Relaxed structures from a DFT study of interstitial H in amorphous In-Ga-Zn oxide (In:Ga:Zn = 2:2:1)

They can include metastable forms and reference structures, such as a clean host or a free molecule. Learned potentials proposed many of the starting structures, and made any amorphous part.

A periodic cell (Ga28HIn28O98Zn14, charge +1), relaxed in HSE06:
169
Lattice="13.0333 0 0 0 13.0333 0 0 0 13.0333" pbc="T T T"
O 0.565 0.408 0.024
Zn 0.832 2.326 0.035
O 1.749 6.413 0.241
O 11.187 2.534 0.259
O 8.103 11.338 0.3
O 5.389 9.645 0.4
In 11.711 12.471 0.392
Ga 4.491 0.029 0.466
O 2.569 3.409 0.522
In 6.865 2.612 0.641
O 10.432 5.589 0.608
Zn 3.354 10.155 0.754
O 6.289 0.66 0.943
Zn 12.726 9.576 1.064
Ga 6.71 10.64 1.233
In 8.474 5.883 1.417
O 3.284 0.969 1.592
Ga 2.89 6.572 1.652
O 11.757 7.902 1.66
O 12.979 11.372 1.729
In 5.564 8.059 1.817
O 3.482 8.275 1.836
In 1.383 0.095 1.994
O 10.761 0.397 2.043
Ga 3.434 2.816 1.992
O 7.541 4.03 2
O 5.355 11.683 1.992
Ga 11.452 2.148 2.051
O 0.278 2.079 2.227
O 7.377 9.224 2.243
O 2.643 11.251 2.324
O 3.937 5.258 2.371
O 6.575 6.408 2.428
O 5.24 2.856 2.452
Ga 5.758 4.75 2.712
O 12.562 5.357 2.772
O 0.868 9.034 2.78
In 6.543 0.135 2.986
O 10.385 3.308 2.972
Ga 0.079 7.327 2.952
O 9.549 6.29 3.135
O 1.793 6.601 3.171
O 8.119 11.706 3.239
O 8.238 1.244 3.296
Ga 1.085 10.76 3.326
Ga 9.518 12.932 3.326
Ga 10.846 5.024 3.389
Zn 10.498 7.916 3.437
Zn 8.494 3.097 3.472
H 0.107 5.093 3.518
O 2.761 3.072 3.718
Zn 2.805 8.445 3.791
O 4.888 9.226 3.764
Ga 8.184 9.931 3.763
In 4.146 11.174 3.792
O 9.99 9.658 3.853
O 0.82 12.492 3.977
Zn 0.833 2.913 4.083
In 2.956 5.237 4.438
Zn 4.569 2.698 4.532
O 5.382 4.556 4.536
O 12.133 7.518 4.511
O 5.293 12.716 4.553
O 2.307 10.246 4.806
O 10.527 12.551 4.821
Zn 12.436 0.173 5
O 12.438 2.108 5
O 8.106 3.857 5.199
O 0.843 4.744 5.153
O 10.948 4.97 5.243
O 3.588 7.16 5.17
In 5.715 8.057 5.204
Zn 10.958 10.564 5.209
O 7.388 9.415 5.332
Ga 6.651 4.78 5.856
In 12.432 6.237 6.071
O 6.795 6.583 6.084
O 5.15 2.082 6.18
Ga 9.599 4.22 6.173
O 3.185 4.358 6.34
O 12.631 10.194 6.27
In 5.837 0.191 6.543
Ga 1.457 10.475 6.485
O 7.85 0.662 6.746
Ga 12.022 2.329 6.761
O 9.819 10.847 6.919
In 9.795 12.933 6.9
O 11.835 0.47 7.02
Ga 1.485 4.529 7.042
O 4.294 11.941 7.099
In 2.992 7.5 7.162
O 10.059 8.259 7.233
O 5.131 8.385 7.176
In 8.246 9.379 7.233
O 10.345 2.926 7.281
O 1.175 6.408 7.294
O 1.422 12.071 7.396
O 8.866 5.174 7.543
O 5.974 4.561 7.606
O 2.564 9.466 7.573
In 4.156 3.12 7.682
O 0.215 3.286 7.697
In 11.392 9.742 7.93
O 2.749 1.607 7.991
O 11.541 6.021 7.976
Ga 2.946 12.846 8.03
In 4.674 10.158 8.069
In 6.105 6.727 8.171
Ga 9.65 6.735 8.165
O 6.842 10.493 8.313
Zn 12.879 12.605 8.457
Ga 7.764 1.184 8.582
O 7.919 7.669 8.675
O 6.017 0.655 8.758
O 2.269 4.255 8.841
O 4.032 6.644 8.783
O 9.377 0.44 8.922
In 9.738 3.955 9.112
O 7.906 2.917 9.249
In 1.314 2.441 9.349
Ga 6.459 3.999 9.343
O 11.694 11.308 9.321
O 12.185 8.661 9.479
O 4.903 3.136 9.635
In 12.542 6.678 9.651
Ga 2.878 5.689 9.79
O 3.496 12.474 9.796
O 0.366 0.731 9.851
O 9.762 5.995 9.915
O 4.688 9.857 10.087
Ga 7.205 10.485 10.122
Zn 10.158 12.236 10.132
O 6.47 5.648 10.214
Ga 5.195 0.034 10.299
O 1.507 6.819 10.378
O 9.048 10.637 10.359
O 10.518 3.192 10.823
O 1.255 11.084 10.826
In 8.361 7.15 10.912
In 12.534 10.103 10.921
Zn 3.085 10.589 10.882
O 6.543 11.999 10.988
O 2.245 2.012 11.217
O 7.15 8.89 11.177
In 1.76 13.011 11.302
O 3.342 4.929 11.381
In 4.062 2.904 11.528
O 12.06 6.283 11.626
In 5.099 8.588 11.653
O 10.511 0.095 11.837
O 4.906 1.016 11.853
Ga 10.027 1.832 11.989
O 0.387 3.884 12.017
Ga 1.604 7.782 11.981
Ga 6.002 5.542 12.084
O 2.994 8.953 12.11
In 11.431 4.404 12.268
O 9.74 8.072 12.327
In 9.312 10.046 12.312
O 8.248 1.732 12.393
O 0.076 8.664 12.396
Zn 7.525 12.963 12.399
Ga 1.885 4.771 12.49
O 7.728 5.986 12.549
O 5.655 3.822 12.56
O 11.307 10.591 12.612
O 3.377 11.856 12.63
O 5.048 6.897 12.811
Ga 11.231 7.206 13.017

A periodic cell (Ga28HIn28O98Zn14, charge -1), relaxed in r2SCAN:
169
Lattice="13.0333 0 0 0 13.0333 0 0 0 13.0333" pbc="T T T"
O 0.602 0.295 0.123
Zn 0.599 2.277 0.095
O 11.289 2.45 0.108
In 7.432 2.74 0.134
O 1.755 6.328 0.249
O 8.103 11.33 0.279
Ga 4.597 0.174 0.436
O 10.495 5.589 0.411
O 5.415 9.783 0.544
In 11.759 12.317 0.464
O 2.127 3.431 0.74
Zn 3.416 10.374 0.695
O 6.488 0.961 0.804
Zn 12.811 9.37 1.168
In 8.541 5.71 1.379
Ga 6.8 10.821 1.471
O 3.359 1.131 1.56
Ga 3.071 6.288 1.562
O 11.916 7.678 1.645
O 4.163 4.82 1.817
In 5.699 8.026 1.759
O 10.586 0.347 1.928
Ga 11.323 2.083 1.943
O 3.654 7.953 1.918
O 12.88 11.134 1.852
O 5.378 11.998 1.927
Ga 3.395 3.01 2.031
O 7.436 3.933 2.026
In 1.48 0.221 2.064
O 0.122 2.013 2.221
O 7.438 9.201 2.222
O 2.648 11.289 2.287
O 6.599 6.348 2.5
Ga 5.807 4.642 2.725
O 12.655 5.042 2.813
In 6.257 0.715 2.905
O 5.186 2.615 2.862
O 10.282 3.276 2.854
Ga 0.2 6.905 2.928
O 1.04 8.854 2.857
O 9.646 6.242 3.036
O 1.965 6.276 3.081
O 8.035 11.602 3.099
Ga 10.928 4.947 3.34
Zn 10.643 7.87 3.317
Ga 1.096 10.698 3.293
Ga 9.38 12.866 3.271
O 8.171 1.196 3.511
Zn 8.442 3.057 3.461
Zn 2.831 8.402 3.686
O 4.877 9.346 3.735
O 2.608 3.266 3.755
Zn 0.501 3.458 3.806
O 10.064 9.586 3.846
Ga 8.257 9.871 3.754
In 4.152 11.29 3.796
O 0.811 12.5 3.926
O 12.228 7.411 4.428
O 5.158 4.703 4.53
O 5.269 12.853 4.538
Zn 4.342 2.709 4.636
In 2.858 5.26 4.689
O 10.522 12.574 4.731
O 2.34 10.367 4.8
Zn 12.445 0.339 4.856
O 12.492 2.262 4.965
O 7.952 3.898 5.144
Zn 11.025 10.625 5.128
O 10.863 4.936 5.206
O 3.461 7.263 5.24
In 5.646 8.13 5.181
O 7.402 9.417 5.312
O 0.797 4.877 5.477
Ga 6.512 4.848 5.807
Ga 9.477 4.215 6.1
In 12.313 6.236 6.091
O 6.743 6.647 6.052
O 5.057 2.154 6.247
O 12.669 10.21 6.193
In 5.851 0.272 6.521
Ga 1.479 10.572 6.451
O 3.127 4.52 6.619
Ga 12.046 2.402 6.722
O 7.86 0.712 6.781
In 9.823 12.986 6.84
O 9.856 10.86 6.859
O 11.869 0.519 6.957
O 10.28 2.879 7.148
O 4.273 12.04 7.078
O 10.133 8.212 7.195
O 5.093 8.442 7.179
In 8.31 9.367 7.182
Ga 1.38 4.598 7.29
In 2.951 7.568 7.285
O 1.406 12.164 7.376
O 8.843 5.198 7.503
O 5.974 4.622 7.594
O 1.07 6.534 7.598
O 2.53 9.569 7.624
In 4.11 3.156 7.786
O 0.12 3.29 7.872
In 11.453 9.74 7.865
O 11.5 5.926 8.013
In 4.682 10.254 8.044
Ga 2.913 12.935 8.055
O 2.698 1.689 8.205
Ga 9.685 6.714 8.197
In 6.122 6.794 8.166
O 6.868 10.488 8.278
Zn 12.873 12.701 8.461
Ga 7.795 1.169 8.648
O 7.972 7.715 8.661
O 6.034 0.64 8.78
O 4.082 6.611 8.802
O 9.425 0.407 8.909
In 9.817 3.925 8.999
O 2.113 4.355 9.078
O 7.944 2.939 9.204
Ga 6.542 4.076 9.304
O 11.755 11.293 9.256
O 12.213 8.629 9.435
In 12.838 6.683 9.49
O 4.964 3.257 9.649
In 1.18 2.541 9.656
O 3.492 12.332 9.753
O 0.435 0.672 9.948
Ga 2.991 5.723 9.932
O 9.694 5.884 9.93
O 4.517 9.644 10
Ga 7.31 10.443 10.06
Zn 10.219 12.185 10.099
O 6.54 5.712 10.219
O 9.125 10.6 10.343
Ga 5.181 12.946 10.262
O 1.728 7.003 10.431
O 10.722 3.031 10.592
Zn 2.876 10.333 10.602
In 8.373 7.115 10.924
In 12.444 10.042 10.937
O 1.195 11.01 10.932
O 6.456 11.81 10.96
O 7.193 8.916 11.194
O 2.372 1.94 11.344
O 12.202 6.198 11.444
In 1.849 12.937 11.399
In 4.18 2.864 11.512
O 3.362 4.86 11.508
O 0.391 3.724 11.701
O 10.866 13.014 11.723
O 5.057 0.984 11.757
O 8.402 1.39 11.81
Ga 10.214 1.66 11.75
In 5.138 8.765 11.752
In 11.4 4.364 12.055
Ga 5.972 5.594 12.09
Ga 1.682 7.787 12.11
O 9.885 8.039 12.178
O 2.983 9.071 12.264
In 9.257 9.962 12.339
Zn 7.471 12.857 12.316
O 5.798 3.816 12.45
O 0.038 8.546 12.419
Ga 1.781 4.659 12.466
O 3.436 12.017 12.629
O 7.612 6.234 12.665
O 4.968 6.956 12.732
O 11.268 10.474 12.652
H 8.858 3.767 12.871
Ga 11.407 7.174 12.866

A periodic cell (Ga28HIn28O98Zn14, charge -1), relaxed in HSE06:
169
Lattice="13.0333 0 0 0 13.0333 0 0 0 13.0333" pbc="T T T"
O 0.589 0.322 0.141
Zn 0.542 2.318 0.148
O 11.287 2.48 0.127
In 7.404 2.71 0.139
O 1.801 6.321 0.236
O 8.088 11.269 0.291
Ga 4.59 0.167 0.421
O 10.515 5.59 0.37
O 5.429 9.732 0.537
In 11.768 12.307 0.466
Zn 3.472 10.384 0.739
O 6.464 0.93 0.799
O 2.103 3.434 0.758
Zn 12.875 9.341 1.174
In 8.569 5.602 1.332
O 3.341 1.12 1.533
Ga 6.78 10.777 1.49
Ga 3.074 6.242 1.583
O 11.942 7.662 1.63
In 5.776 7.903 1.624
O 4.173 4.772 1.788
O 12.876 11.112 1.839
O 10.587 0.332 1.93
O 5.368 11.972 1.92
Ga 11.302 2.074 1.953
Ga 3.384 2.992 2.03
O 7.437 3.846 2.03
O 3.779 7.837 1.989
In 1.472 0.237 2.063
O 0.097 2.011 2.236
O 7.361 9.168 2.287
O 2.651 11.315 2.296
O 6.655 6.25 2.393
Ga 5.814 4.59 2.694
O 12.642 5.029 2.828
O 1.09 8.86 2.846
In 6.24 0.685 2.895
O 5.168 2.571 2.859
O 10.276 3.256 2.883
Ga 0.2 6.88 2.924
O 9.653 6.211 2.98
O 1.956 6.252 3.076
O 8.05 11.561 3.09
Zn 10.642 7.842 3.291
Ga 1.095 10.713 3.283
Ga 9.373 12.837 3.267
Ga 10.919 4.93 3.351
O 8.15 1.152 3.499
Zn 8.436 3.012 3.494
Zn 2.873 8.409 3.68
O 2.606 3.271 3.752
Zn 0.5 3.454 3.814
O 4.761 9.398 3.844
Ga 8.241 9.845 3.775
In 4.098 11.325 3.849
O 10.039 9.538 3.869
O 0.775 12.525 3.886
O 12.237 7.407 4.414
O 5.17 4.688 4.495
O 5.261 12.855 4.541
Zn 4.341 2.711 4.633
In 2.852 5.263 4.694
O 10.511 12.559 4.73
Zn 12.421 0.359 4.846
O 2.278 10.439 4.815
O 12.483 2.276 4.986
Zn 10.991 10.6 5.143
O 7.963 3.911 5.152
O 10.85 4.967 5.209
In 5.617 8.184 5.205
O 3.442 7.243 5.261
O 7.388 9.429 5.34
O 0.8 4.893 5.483
Ga 6.509 4.869 5.774
O 6.7 6.666 6.017
Ga 9.48 4.24 6.113
In 12.325 6.24 6.075
O 5.048 2.135 6.245
O 12.641 10.211 6.223
In 5.845 0.266 6.521
Ga 1.448 10.576 6.47
O 3.119 4.479 6.593
Ga 12.039 2.412 6.74
O 7.855 0.691 6.769
In 9.815 12.97 6.84
O 9.838 10.869 6.872
O 11.842 0.536 6.964
O 4.281 12.037 7.102
O 10.292 2.93 7.175
O 10.103 8.265 7.245
O 5.085 8.451 7.203
In 8.286 9.387 7.206
Ga 1.387 4.603 7.287
In 2.948 7.574 7.288
O 1.4 12.159 7.406
O 8.844 5.219 7.507
O 5.976 4.637 7.56
O 1.092 6.528 7.607
O 2.533 9.564 7.593
In 4.1 3.138 7.764
O 0.127 3.303 7.87
In 11.436 9.766 7.893
O 11.515 6.008 7.987
In 6.118 6.792 8.141
In 4.653 10.248 8.07
Ga 2.912 12.929 8.064
O 2.692 1.682 8.184
Ga 9.683 6.733 8.189
O 6.848 10.486 8.296
Zn 12.863 12.72 8.466
Ga 7.798 1.168 8.624
O 7.947 7.711 8.649
O 6.046 0.639 8.776
O 4.083 6.613 8.793
O 9.416 0.402 8.896
In 9.785 3.941 9.014
O 2.135 4.348 9.062
O 7.936 2.937 9.182
Ga 6.538 4.077 9.256
O 11.755 11.309 9.275
O 12.264 8.673 9.431
In 12.851 6.727 9.473
In 1.203 2.547 9.627
O 4.97 3.25 9.606
O 3.498 12.377 9.767
O 0.418 0.714 9.946
Ga 2.992 5.721 9.919
O 9.694 5.904 9.912
O 4.521 9.714 10.037
Ga 7.295 10.459 10.072
Zn 10.225 12.211 10.117
O 6.552 5.694 10.185
Ga 5.193 12.969 10.262
O 1.736 6.992 10.435
O 9.105 10.636 10.354
O 10.678 3.061 10.616
Zn 2.967 10.498 10.799
In 8.387 7.135 10.91
In 12.496 10.064 10.936
O 1.206 11.069 10.995
O 6.46 11.836 10.97
O 7.191 8.912 11.171
O 2.385 1.971 11.313
O 12.197 6.222 11.406
In 1.806 13.005 11.412
In 4.198 2.873 11.467
O 3.369 4.848 11.488
O 10.87 0.009 11.747
O 0.393 3.738 11.715
In 5.144 8.76 11.724
O 5.037 0.998 11.756
Ga 10.214 1.684 11.784
O 8.412 1.381 11.863
In 11.427 4.385 12.028
Ga 6.026 5.576 12.043
Ga 1.707 7.785 12.105
O 9.894 8.056 12.164
O 3.008 9.061 12.308
In 9.288 9.978 12.319
O 5.818 3.808 12.41
O 0.068 8.552 12.411
Zn 7.488 12.828 12.351
Ga 1.805 4.644 12.462
O 7.65 6.226 12.635
O 11.282 10.498 12.609
O 3.442 11.995 12.599
O 5.03 6.949 12.675
Ga 11.413 7.182 12.844
H 8.834 3.769 12.912

A periodic cell (Ga28HIn28O98Zn14, charge -1), relaxed in r2SCAN:
169
Lattice="13.0333 0 0 0 13.0333 0 0 0 13.0333" pbc="T T T"
O 0.578 0.319 0.013
Zn 0.8 2.287 0.042
O 11.129 2.522 0.127
In 7.013 2.726 0.269
O 1.821 6.45 0.323
O 4.836 6.912 0.261
O 8.187 11.443 0.307
Ga 4.519 0.111 0.408
O 10.353 5.589 0.421
In 11.743 12.345 0.366
O 2.509 3.333 0.489
O 5.505 9.703 0.559
O 6.341 0.832 0.778
Zn 3.505 10.198 0.818
Zn 12.811 9.383 1.107
Ga 6.878 10.778 1.419
In 8.48 5.914 1.473
Ga 3.282 6.517 1.511
O 3.329 1.035 1.589
O 11.889 7.681 1.581
O 12.983 11.191 1.712
O 10.688 0.334 1.932
Ga 11.384 2.094 1.917
O 7.444 3.993 1.881
O 4.149 4.883 1.949
O 5.381 11.859 1.923
In 1.446 0.108 1.984
Ga 3.465 2.972 2.004
In 5.696 8.136 2.039
O 0.205 2.033 2.075
O 3.583 8.27 2.065
O 7.562 9.171 2.205
O 2.677 11.223 2.309
O 12.695 5.038 2.716
O 6.621 6.38 2.7
O 5.247 2.552 2.768
O 10.344 3.291 2.836
Ga 5.806 4.68 2.755
O 0.91 8.849 2.838
In 6.268 0.535 2.905
Ga 0.234 6.888 2.872
O 9.684 6.275 3.086
O 2.046 6.362 3.065
O 8.037 11.578 3.129
Ga 9.399 12.833 3.194
O 8.187 1.194 3.274
Zn 8.489 3.045 3.312
Ga 10.979 4.972 3.309
Zn 10.694 7.917 3.304
Ga 1.099 10.655 3.262
O 2.591 3.245 3.667
Zn 0.53 3.437 3.731
Zn 2.673 8.316 3.808
O 10.097 9.624 3.817
Ga 8.265 9.837 3.802
In 4.203 11.115 3.778
O 5.181 9.286 3.887
O 0.805 12.423 3.897
O 12.237 7.337 4.388
Zn 4.328 2.594 4.534
O 5.127 4.547 4.529
O 5.447 12.563 4.526
In 2.862 5.197 4.659
O 10.48 12.554 4.694
Zn 12.412 0.245 4.774
O 12.464 2.185 4.772
O 2.348 10.221 4.778
O 8.01 3.987 4.925
Zn 11.026 10.609 5.144
O 10.928 4.895 5.189
O 3.516 7.196 5.26
O 0.784 4.862 5.406
In 5.728 8.002 5.382
O 7.546 9.214 5.381
Ga 6.497 4.668 5.787
Ga 9.471 4.198 5.984
O 4.397 1.587 6.056
In 12.276 6.24 6.115
O 12.678 10.158 6.183
O 6.596 6.396 6.309
Ga 1.494 10.498 6.44
In 5.79 0.125 6.486
Ga 12.005 2.34 6.516
O 3.067 4.406 6.645
O 7.788 0.65 6.693
O 11.861 0.469 6.84
In 9.785 12.988 6.777
O 10.213 2.747 6.945
O 9.877 10.854 6.869
O 4.242 11.901 7.116
O 6.117 3.562 7.171
Ga 1.314 4.564 7.229
O 10.142 8.15 7.17
In 2.914 7.503 7.251
In 8.337 9.388 7.302
O 1.409 12.106 7.333
O 5.158 8.343 7.372
O 8.907 5.083 7.484
O 0.95 6.547 7.492
In 4.123 2.904 7.63
O 2.544 9.493 7.606
O 0.025 3.227 7.692
In 11.458 9.695 7.858
Ga 2.913 12.896 8.002
O 2.58 1.641 8.226
O 11.384 5.851 8.15
Ga 9.618 6.667 8.184
In 4.653 10.164 8.152
O 6.854 10.533 8.281
Zn 12.854 12.66 8.343
Ga 7.716 1.21 8.518
In 6.09 6.678 8.491
O 3.936 6.393 8.647
O 5.914 0.77 8.673
O 9.392 0.498 8.826
O 8.076 7.72 8.799
In 9.861 3.678 8.858
Ga 6.49 4.106 8.945
O 7.918 2.9 9.232
O 1.61 4.507 9.164
O 11.769 11.28 9.228
O 12.227 8.594 9.41
In 1.042 2.492 9.478
O 4.811 3.437 9.532
In 12.854 6.632 9.483
H 8.33 5.327 9.799
O 3.486 12.447 9.765
O 0.221 0.672 9.879
Ga 2.862 5.667 9.868
O 9.225 5.66 10.037
Zn 10.228 12.242 9.979
Ga 7.218 10.6 10.092
Ga 5.167 0.085 10.236
O 4.805 9.913 10.188
O 9.091 10.694 10.208
O 1.695 7.036 10.411
O 10.748 3.058 10.579
O 5.929 6.87 10.761
In 12.558 10.038 10.866
O 1.309 11.001 10.858
O 6.606 12.16 10.884
Zn 3.172 10.604 10.963
In 8.193 7.322 11.064
O 2.176 1.996 11.212
In 1.736 12.979 11.252
In 4.011 2.954 11.404
O 11.955 6.248 11.365
O 7.293 9.224 11.403
O 3.325 4.984 11.484
O 10.594 0.001 11.733
O 4.872 1.096 11.757
Ga 10.155 1.744 11.776
In 5.215 8.606 11.803
O 0.365 3.893 12.038
O 8.355 1.73 12.129
In 11.386 4.389 12.12
Ga 1.71 7.831 12.07
O 9.789 8.101 12.236
In 9.277 10.101 12.212
Ga 5.77 5.72 12.265
O 3.098 9.005 12.252
O 5.661 3.907 12.37
O 0.078 8.576 12.373
Zn 7.58 12.987 12.364
O 11.309 10.512 12.534
Ga 1.839 4.78 12.598
O 3.425 11.896 12.612
O 7.552 6.111 12.696
Ga 11.28 7.175 12.866

A periodic cell (Ga28HIn28O98Zn14, charge -1), relaxed in HSE06:
169
Lattice="13.0333 0 0 0 13.0333 0 0 0 13.0333" pbc="T T T"
O 0.574 0.33 0.01
Zn 0.785 2.302 0.072
O 11.11 2.556 0.145
In 6.973 2.712 0.276
O 1.839 6.442 0.305
O 4.841 6.907 0.254
O 8.177 11.422 0.306
Ga 4.497 0.134 0.399
O 10.342 5.589 0.397
In 11.747 12.347 0.366
O 2.494 3.336 0.501
O 5.511 9.684 0.558
O 6.305 0.824 0.781
Zn 3.524 10.207 0.808
Zn 12.842 9.371 1.113
Ga 6.878 10.762 1.426
In 8.48 5.883 1.462
Ga 3.286 6.508 1.501
O 3.302 1.03 1.582
O 11.897 7.672 1.57
O 13.003 11.197 1.687
O 10.684 0.331 1.93
Ga 11.37 2.094 1.92
O 7.433 3.971 1.877
O 4.151 4.876 1.938
O 5.394 11.838 1.938
In 1.435 0.094 1.973
Ga 3.455 2.969 2.003
In 5.694 8.126 2.037
O 0.185 2.017 2.085
O 3.595 8.248 2.066
O 7.54 9.171 2.232
O 2.692 11.217 2.314
Ga 5.804 4.687 2.738
O 12.684 5.033 2.733
O 6.629 6.371 2.654
O 5.229 2.526 2.756
O 0.907 8.855 2.842
In 6.252 0.52 2.905
O 10.34 3.28 2.862
Ga 0.231 6.875 2.875
O 9.688 6.26 3.059
O 2.043 6.36 3.059
O 8.057 11.567 3.133
Ga 9.396 12.834 3.198
O 8.166 1.18 3.26
Zn 8.478 3.031 3.326
Ga 10.972 4.961 3.326
Zn 10.699 7.899 3.305
Ga 1.116 10.657 3.258
O 2.592 3.261 3.665
Zn 0.53 3.43 3.737
Zn 2.679 8.31 3.803
O 10.086 9.594 3.84
Ga 8.263 9.834 3.814
In 4.216 11.094 3.77
O 5.157 9.256 3.899
O 0.791 12.42 3.875
O 12.246 7.329 4.392
Zn 4.325 2.61 4.526
O 5.148 4.545 4.506
O 5.439 12.544 4.523
In 2.855 5.204 4.655
O 10.478 12.555 4.696
Zn 12.409 0.258 4.769
O 12.467 2.192 4.797
O 2.344 10.225 4.777
O 8.034 3.989 4.943
O 10.928 4.919 5.201
Zn 11.01 10.601 5.156
O 3.506 7.184 5.268
O 0.796 4.871 5.413
In 5.731 8.011 5.399
O 7.534 9.23 5.395
Ga 6.505 4.672 5.773
O 4.433 1.588 6.038
Ga 9.488 4.212 6.005
In 12.308 6.236 6.112
O 12.672 10.155 6.205
O 6.595 6.397 6.292
Ga 1.493 10.482 6.441
In 5.786 0.111 6.475
Ga 12.012 2.338 6.538
O 3.079 4.388 6.617
O 7.783 0.618 6.689
O 11.847 0.474 6.847
In 9.783 12.976 6.78
O 9.869 10.864 6.876
O 10.231 2.772 6.973
O 4.265 11.885 7.14
O 6.115 3.567 7.151
Ga 1.337 4.564 7.229
O 10.112 8.2 7.219
In 2.923 7.496 7.251
In 8.326 9.397 7.309
O 1.421 12.086 7.337
O 5.17 8.337 7.376
O 8.937 5.086 7.51
O 0.979 6.536 7.501
In 4.131 2.896 7.602
O 2.56 9.479 7.589
O 0.052 3.225 7.688
In 11.449 9.719 7.873
Ga 2.924 12.87 8.008
O 11.414 5.945 8.117
O 2.61 1.618 8.19
Ga 9.624 6.685 8.195
In 4.664 10.145 8.16
O 6.858 10.518 8.301
Zn 12.86 12.653 8.336
Ga 7.702 1.187 8.504
In 6.099 6.67 8.492
O 5.914 0.74 8.668
O 3.938 6.412 8.657
O 9.383 0.499 8.814
O 8.062 7.719 8.806
In 9.8 3.642 8.879
Ga 6.477 4.105 8.923
O 1.673 4.466 9.139
O 7.881 2.877 9.222
O 11.76 11.294 9.237
In 1.096 2.473 9.438
O 12.259 8.641 9.411
O 4.811 3.415 9.501
In 12.844 6.683 9.483
H 8.338 5.376 9.759
O 3.48 12.458 9.776
O 0.247 0.685 9.855
Ga 2.861 5.665 9.858
O 9.226 5.688 10.026
Zn 10.231 12.269 9.998
Ga 7.22 10.607 10.105
Ga 5.161 0.085 10.236
O 4.789 9.909 10.188
O 9.081 10.729 10.237
O 1.679 7.008 10.419
O 10.684 3.082 10.607
O 5.935 6.879 10.77
In 12.57 10.063 10.875
O 1.305 11.033 10.869
O 6.591 12.159 10.89
Zn 3.167 10.618 10.973
In 8.182 7.33 11.066
O 2.191 2.006 11.194
In 1.724 13.003 11.249
In 4.022 2.959 11.367
O 11.948 6.266 11.359
O 7.291 9.225 11.398
O 3.32 4.966 11.468
O 10.61 0.037 11.747
O 4.868 1.109 11.749
Ga 10.132 1.764 11.818
In 5.214 8.607 11.797
O 0.353 3.903 12.062
In 11.389 4.403 12.109
Ga 1.716 7.828 12.066
O 8.338 1.723 12.175
O 9.78 8.113 12.233
O 3.104 9 12.243
In 9.28 10.104 12.211
Ga 5.784 5.724 12.265
O 5.667 3.91 12.351
O 0.103 8.603 12.366
Zn 7.558 12.975 12.379
O 11.303 10.537 12.512
Ga 1.846 4.77 12.587
O 3.432 11.903 12.617
O 7.562 6.11 12.691
Ga 11.259 7.174 12.866
